Relaxed structures from a DFT study of Si(OEt)4 adsorbed on Si(100)-(2×1), with one OH and one H on each dimer, and every OH on the same side of the row

They can include metastable forms and reference structures, such as a clean host or a free molecule. Learned potentials proposed many of the starting structures, and made any amorphous part.

A slab (C8H44O8Si57), relaxed in r2SCAN+rVV10 with the first 32 atoms held:
117
Lattice="10.8715 0 0 0 10.8715 0 0 0 35" pbc="T T F"
H 0.806 0.806 5.006
H 6.239 0.804 5
H 1.912 1.912 5.006
H 7.35 1.914 5
H 3.524 3.524 5.006
H 8.957 3.522 5
H 4.63 4.63 5.006
H 10.068 4.632 5
H 0.804 6.239 5
H 6.242 6.242 5.006
H 7.348 7.348 5.006
H 1.914 7.35 5
H 3.522 8.957 5
H 8.959 8.959 5.006
H 4.632 10.068 5
H 10.066 10.066 5.006
Si 0 0 5.928
Si 5.436 0 5.928
Si 2.718 2.718 5.928
Si 8.154 2.718 5.928
Si 0 5.436 5.928
Si 5.436 5.436 5.928
Si 2.718 8.154 5.928
Si 8.154 8.154 5.928
Si 4.077 1.359 7.287
Si 9.513 1.359 7.287
Si 1.359 4.077 7.287
Si 6.795 4.077 7.287
Si 4.077 6.795 7.287
Si 9.513 6.795 7.287
Si 1.359 9.513 7.287
Si 6.795 9.513 7.287
Si 8.129 0.021 8.645
Si 5.451 2.688 8.643
Si 10.85 2.743 8.646
Si 8.185 5.421 8.641
Si 2.694 5.456 8.643
Si 0.013 8.126 8.644
Si 5.416 8.179 8.645
Si 2.746 10.861 8.644
Si 1.371 1.376 9.926
Si 4.064 4.063 9.92
Si 6.814 6.809 9.918
Si 9.498 9.5 9.924
Si 6.788 1.353 10.082
Si 9.518 4.085 10.082
Si 1.348 6.785 10.077
Si 4.086 9.527 10.078
Si 5.48 5.397 11.187
Si 0.029 10.841 11.201
Si 2.703 2.737 11.288
Si 8.139 8.169 11.288
Si 2.722 8.151 11.439
Si 8.155 2.716 11.459
Si 0.003 5.429 11.505
Si 5.444 10.87 11.507
Si 9.598 1.264 12.64
Si 4.184 6.709 12.598
Si 4.011 1.438 12.742
Si 6.731 4.134 12.728
Si 9.441 6.863 12.745
Si 1.302 9.563 12.709
Si 1.412 4.019 12.821
Si 6.854 9.454 12.819
Si 2.218 0.485 13.923
Si 3.263 5.017 13.927
Si 7.636 5.938 13.943
Si 10.377 8.664 13.937
Si 0.461 2.146 13.951
Si 4.924 3.24 13.953
Si 5.883 7.616 13.953
Si 8.695 10.41 13.965
H 2.567 0.096 15.325
H 7.996 5.549 15.344
H 10.773 8.307 15.336
H 5.301 2.873 15.353
O 3.051 5.784 15.387
O 8.379 0.095 15.496
O 10.699 2.322 15.481
O 5.282 7.919 15.471
H 4.516 7.36 15.673
H 8.957 0.828 15.75
H 10.734 5.491 15.903
H 2.394 5.462 16.037
H 0.482 2.408 16.204
H 5.42 5.025 16.693
C 10.775 5.262 16.971
H 10.212 4.338 17.128
H 3.749 0.855 17.337
O 1.3 5.037 17.282
H 1.27 0.461 17.474
O 1.609 2.462 17.523
H 9.204 6.622 17.474
C 5.561 5.259 17.747
H 10.826 7.298 17.656
H 6.111 6.2 17.814
C 10.224 6.399 17.793
H 3.632 6.186 17.973
C 1.774 1.167 18.137
H 6.155 4.464 18.203
C 3.234 0.811 18.297
Si 1.926 3.886 18.253
O 3.517 4.144 18.335
C 4.224 5.388 18.433
H 3.324 10.668 18.688
H 10.209 6.139 18.852
H 3.734 1.494 18.986
H 1.252 1.171 19.099
H 4.352 5.628 19.495
O 1.229 3.83 19.719
H 1.903 6.425 20.151
H 2.867 4.224 20.92
C 1.786 4.403 20.903
C 1.49 5.883 21.005
H 0.414 6.061 21.033
H 1.346 3.864 21.745
H 1.931 6.294 21.915

A slab (C8H44O8Si57), relaxed in r2SCAN+rVV10 with the first 32 atoms held:
117
Lattice="10.8715 0 0 0 10.8715 0 0 0 35" pbc="T T F"
H 0.806 0.806 5.006
H 6.239 0.804 5
H 1.912 1.912 5.006
H 7.35 1.914 5
H 3.524 3.524 5.006
H 8.957 3.522 5
H 4.63 4.63 5.006
H 10.068 4.632 5
H 0.804 6.239 5
H 6.242 6.242 5.006
H 7.348 7.348 5.006
H 1.914 7.35 5
H 3.522 8.957 5
H 8.959 8.959 5.006
H 4.632 10.068 5
H 10.066 10.066 5.006
Si 0 0 5.928
Si 5.436 0 5.928
Si 2.718 2.718 5.928
Si 8.154 2.718 5.928
Si 0 5.436 5.928
Si 5.436 5.436 5.928
Si 2.718 8.154 5.928
Si 8.154 8.154 5.928
Si 4.077 1.359 7.287
Si 9.513 1.359 7.287
Si 1.359 4.077 7.287
Si 6.795 4.077 7.287
Si 4.077 6.795 7.287
Si 9.513 6.795 7.287
Si 1.359 9.513 7.287
Si 6.795 9.513 7.287
Si 8.129 0.025 8.642
Si 5.451 2.702 8.648
Si 10.848 2.742 8.645
Si 8.177 5.414 8.642
Si 2.696 5.456 8.646
Si 0.027 8.125 8.641
Si 5.414 8.177 8.645
Si 2.741 10.851 8.641
Si 1.362 1.361 9.919
Si 4.069 4.08 9.939
Si 6.796 6.793 9.92
Si 9.513 9.507 9.907
Si 6.793 1.365 10.077
Si 9.513 4.08 10.082
Si 1.36 6.787 10.084
Si 4.077 9.515 10.078
Si 5.447 5.435 11.249
Si 8.171 8.142 11.233
Si 0.01 10.853 11.219
Si 2.709 2.712 11.261
Si 5.438 0.005 11.473
Si 8.154 2.719 11.476
Si 0.008 5.422 11.49
Si 2.728 8.146 11.473
Si 9.595 1.277 12.691
Si 4.009 1.426 12.736
Si 6.726 4.143 12.741
Si 4.158 6.729 12.731
Si 9.45 6.857 12.73
Si 6.877 9.442 12.7
Si 1.29 9.569 12.708
Si 1.421 3.992 12.764
Si 2.212 0.483 13.924
Si 7.648 5.946 13.942
Si 5.946 7.675 13.947
Si 10.37 8.659 13.934
Si 8.658 10.373 13.926
Si 0.473 2.18 13.981
Si 4.921 3.229 13.953
Si 3.211 4.956 13.965
H 2.59 0.042 15.3
H 5.299 2.84 15.349
H 8.02 5.581 15.345
H 10.738 8.302 15.341
O 2.679 5.466 15.429
O 10.719 2.432 15.493
O 5.515 8.155 15.485
O 8.154 10.796 15.461
H 6.06 8.863 15.844
H 8.7 0.597 15.883
H 0.026 5.304 16.058
H 0.333 2.944 16.168
H 3.119 5.27 16.275
H 2.801 2.218 16.66
H 4.541 0.465 16.928
H 5.794 4.515 17.093
C 0.186 5.316 17.137
H 5.396 6.244 17.117
H 0.857 6.152 17.354
H 2.132 0.805 17.476
O 0.844 4.069 17.469
C 2.853 1.618 17.579
H 9.238 6.349 17.586
H 9.104 4.587 17.659
C 5.623 5.377 17.741
C 4.253 1.089 17.777
H 4.968 1.911 17.851
C 9.754 5.435 17.887
O 3.286 4.873 17.977
H 6.548 5.583 18.284
Si 2.056 3.966 18.557
H 4.31 0.492 18.688
O 2.456 2.407 18.711
C 4.503 5.104 18.714
H 9.924 5.472 18.965
H 4.719 4.226 19.331
H 4.337 5.955 19.38
O 1.672 4.55 20.017
H 10.761 3.536 20.349
C 0.767 3.883 20.907
H 1.266 3.002 21.322
H 10.724 5.712 21.576
C 0.36 4.843 21.997
H 1.237 5.191 22.544
H 10.556 4.353 22.7

A slab (C8H44O8Si57), relaxed in r2SCAN+rVV10 with the first 32 atoms held:
117
Lattice="10.8715 0 0 0 10.8715 0 0 0 35" pbc="T T F"
H 0.806 0.806 5.006
H 6.239 0.804 5
H 1.912 1.912 5.006
H 7.35 1.914 5
H 3.524 3.524 5.006
H 8.957 3.522 5
H 4.63 4.63 5.006
H 10.068 4.632 5
H 0.804 6.239 5
H 6.242 6.242 5.006
H 7.348 7.348 5.006
H 1.914 7.35 5
H 3.522 8.957 5
H 8.959 8.959 5.006
H 4.632 10.068 5
H 10.066 10.066 5.006
Si 0 0 5.928
Si 5.436 0 5.928
Si 2.718 2.718 5.928
Si 8.154 2.718 5.928
Si 0 5.436 5.928
Si 5.436 5.436 5.928
Si 2.718 8.154 5.928
Si 8.154 8.154 5.928
Si 4.077 1.359 7.287
Si 9.513 1.359 7.287
Si 1.359 4.077 7.287
Si 6.795 4.077 7.287
Si 4.077 6.795 7.287
Si 9.513 6.795 7.287
Si 1.359 9.513 7.287
Si 6.795 9.513 7.287
Si 8.133 0.024 8.645
Si 5.459 2.694 8.64
Si 10.848 2.74 8.644
Si 8.173 5.418 8.647
Si 2.695 5.461 8.643
Si 0.02 8.133 8.643
Si 5.412 8.176 8.644
Si 2.742 10.849 8.644
Si 1.358 1.357 9.92
Si 4.077 4.074 9.913
Si 6.788 6.796 9.929
Si 9.512 9.513 9.925
Si 6.797 1.363 10.079
Si 9.513 4.079 10.079
Si 1.357 6.798 10.079
Si 4.079 9.511 10.082
Si 2.723 2.714 11.232
Si 5.438 5.417 11.241
Si 8.153 8.156 11.245
Si 0.018 10.856 11.246
Si 8.159 2.72 11.48
Si 0.003 5.434 11.477
Si 2.723 8.144 11.479
Si 5.447 10.867 11.475
Si 9.593 1.284 12.714
Si 4.014 1.427 12.706
Si 1.44 4.007 12.72
Si 6.731 4.146 12.739
Si 4.141 6.7 12.717
Si 9.439 6.862 12.72
Si 6.87 9.447 12.741
Si 1.304 9.571 12.743
Si 2.23 0.512 13.93
Si 0.506 2.214 13.937
Si 4.931 3.209 13.933
Si 7.644 5.957 13.947
Si 5.903 7.658 13.941
Si 10.364 8.649 13.934
Si 3.208 4.923 13.985
Si 8.665 10.377 13.955
H 2.627 0.182 15.333
H 5.302 2.791 15.321
H 8.044 5.582 15.34
H 10.705 8.249 15.333
O 5.235 8.059 15.387
O 10.866 2.602 15.479
O 2.646 5.241 15.509
O 8.217 10.816 15.502
H 8.758 0.641 15.89
H 0.53 3.267 15.926
H 5.555 5.135 16.2
H 3.238 5.64 16.175
H 5.721 8.211 16.216
H 3.041 8.971 16.523
H 0.76 9.983 16.743
H 1.822 7.721 16.794
H 5.778 10.685 16.795
C 2.314 8.588 17.246
C 5.547 5.305 17.282
H 6.447 5.878 17.524
O 4.376 6.09 17.571
C 1.307 9.647 17.625
H 6.369 3.383 17.741
H 4.601 3.442 17.79
C 5.484 10.697 17.846
H 4.395 10.663 17.911
C 5.511 3.995 18.029
O 5.705 8.281 18.009
H 1.804 10.511 18.069
H 5.823 0.768 18.281
H 0.59 9.251 18.347
O 2.992 8.161 18.44
Si 4.418 7.413 18.531
H 7.196 9.571 18.522
C 6.107 9.536 18.59
H 5.549 4.165 19.106
H 5.831 9.543 19.649
H 2.47 5.5 19.803
O 4.682 7.091 20.097
H 3.685 4.668 20.786
C 2.966 5.488 20.776
C 3.652 6.809 21.049
H 2.924 7.626 21.04
H 2.21 5.294 21.54
H 4.138 6.797 22.026

A slab (C8H44O8Si57), relaxed in r2SCAN+rVV10 with the first 32 atoms held:
117
Lattice="10.8715 0 0 0 10.8715 0 0 0 35" pbc="T T F"
H 0.806 0.806 5.006
H 6.239 0.804 5
H 1.912 1.912 5.006
H 7.35 1.914 5
H 3.524 3.524 5.006
H 8.957 3.522 5
H 4.63 4.63 5.006
H 10.068 4.632 5
H 0.804 6.239 5
H 6.242 6.242 5.006
H 7.348 7.348 5.006
H 1.914 7.35 5
H 3.522 8.957 5
H 8.959 8.959 5.006
H 4.632 10.068 5
H 10.066 10.066 5.006
Si 0 0 5.928
Si 5.436 0 5.928
Si 2.718 2.718 5.928
Si 8.154 2.718 5.928
Si 0 5.436 5.928
Si 5.436 5.436 5.928
Si 2.718 8.154 5.928
Si 8.154 8.154 5.928
Si 4.077 1.359 7.287
Si 9.513 1.359 7.287
Si 1.359 4.077 7.287
Si 6.795 4.077 7.287
Si 4.077 6.795 7.287
Si 9.513 6.795 7.287
Si 1.359 9.513 7.287
Si 6.795 9.513 7.287
Si 8.13 0.023 8.643
Si 5.455 2.701 8.647
Si 10.847 2.744 8.642
Si 8.172 5.416 8.643
Si 2.695 5.458 8.644
Si 0.024 8.13 8.644
Si 5.415 8.177 8.645
Si 2.741 10.848 8.64
Si 1.359 1.358 9.91
Si 4.071 4.081 9.93
Si 6.793 6.794 9.928
Si 9.511 9.51 9.918
Si 6.795 1.362 10.079
Si 9.508 4.081 10.079
Si 1.361 6.793 10.082
Si 4.079 9.515 10.079
Si 2.718 2.701 11.239
Si 8.171 8.139 11.245
Si 0.006 10.868 11.226
Si 5.434 5.437 11.252
Si 5.44 0.001 11.478
Si 8.154 2.719 11.477
Si 0.004 5.428 11.478
Si 2.731 8.148 11.476
Si 9.594 1.289 12.713
Si 4.012 1.429 12.733
Si 1.421 3.984 12.717
Si 6.721 4.143 12.73
Si 4.149 6.727 12.749
Si 9.457 6.854 12.743
Si 6.874 9.437 12.713
Si 1.297 9.582 12.702
Si 2.216 0.494 13.927
Si 3.183 4.933 13.946
Si 7.649 5.933 13.94
Si 10.382 8.671 13.925
Si 8.658 10.371 13.932
Si 0.488 2.204 13.98
Si 4.921 3.234 13.95
Si 5.948 7.66 13.958
H 2.6 0.07 15.308
H 7.997 5.541 15.34
H 10.78 8.35 15.329
H 5.299 2.86 15.35
O 2.539 5.327 15.405
O 10.784 2.519 15.5
O 5.511 8.102 15.507
O 8.153 10.765 15.475
H 8.677 0.576 15.909
H 6.043 8.812 15.882
H 0.498 2.911 16.175
H 3.037 5.355 16.243
H 2.913 2.237 16.508
H 0.482 6.449 16.58
H 10.216 5.103 16.717
H 9.003 7.291 16.762
H 3.183 7.828 16.995
C 10.627 5.972 17.243
H 1.164 0.677 17.421
C 2.591 2.279 17.553
O 1.563 3.287 17.645
C 9.534 6.931 17.645
H 2.795 0.169 17.875
C 2.043 0.949 18.008
O 3.138 5.324 17.998
C 3.11 7.761 18.082
H 3.458 2.577 18.151
H 9.953 7.793 18.168
H 4.805 6.448 18.298
H 8.815 6.44 18.303
O 0.421 5.524 18.436
H 2.059 7.812 18.375
H 3.628 8.623 18.508
Si 1.759 4.632 18.551
C 3.753 6.487 18.585
H 1.763 0.99 19.062
H 3.688 6.406 19.673
H 10.51 2.98 20
O 2.003 4.341 20.127
C 0.136 3.014 20.971
H 0.33 5.159 21.023
H 0.763 2.126 21.07
C 0.965 4.272 21.109
H 10.242 2.982 21.748
H 1.463 4.302 22.08

The free adsorbate (C8H20O4Si), relaxed in r2SCAN+rVV10:
33
C8H20O4Si
Si -0.139 -0.29 -0.061
C -1.756 0.672 3.418
C -1.556 -0.224 2.219
O -0.559 0.351 1.373
H -2.084 1.664 3.105
H -0.823 0.779 3.973
H -2.51 0.251 4.085
H -2.492 -0.332 1.659
H -1.234 -1.224 2.527
C 1.924 -2.723 -1.306
C 0.495 -2.804 -0.814
O 0.244 -1.844 0.213
H 2.111 -3.494 -2.056
H 2.122 -1.75 -1.759
H 2.621 -2.87 -0.48
H -0.21 -2.654 -1.638
H 0.294 -3.785 -0.376
C -2.764 1.664 -1.011
C -1.773 0.893 -1.857
O -1.312 -0.279 -1.182
H -3.612 1.031 -0.746
H -2.294 2.018 -0.092
H -3.138 2.529 -1.562
H -2.242 0.552 -2.783
H -0.918 1.522 -2.125
C 3.215 1.688 -0.752
C 2.254 0.914 0.118
O 1.078 0.62 -0.64
H 2.757 2.618 -1.091
H 4.121 1.931 -0.194
H 3.494 1.103 -1.629
H 2.712 -0.021 0.46
H 1.975 1.493 1.004
